Relaxed structures from a DFT study of gaseous IrOCl; name: chlorooxoiridium

They can include metastable forms and fragments. An ion may have rearranged or come apart. Learned potentials proposed many of the starting structures.

The neutral form of IrOCl (1 Cl, 1 Ir and 1 O atoms, singlet), relaxed in ωB97X-D3(BJ):
3
pbc="F F F"
Ir -0.229 0.173 -0.054
O -0.77 0.974 1.285
Cl 1 -1.147 -1.23

The cation of IrOCl (1 Cl, 1 Ir and 1 O atoms, charge +1, doublet), relaxed in ωB97X-D3(BJ):
3
pbc="F F F"
Ir -0.306 0.202 -0.173
O -0.764 0.964 1.181
Cl 1.07 -1.166 -1.008

The anion of IrOCl (1 Cl, 1 Ir and 1 O atoms, charge -1, doublet), relaxed in ωB97X-D3(BJ):
3
pbc="F F F"
Ir -0.265 0.167 -0.054
O -0.832 1.018 1.315
Cl 1.097 -1.185 -1.261
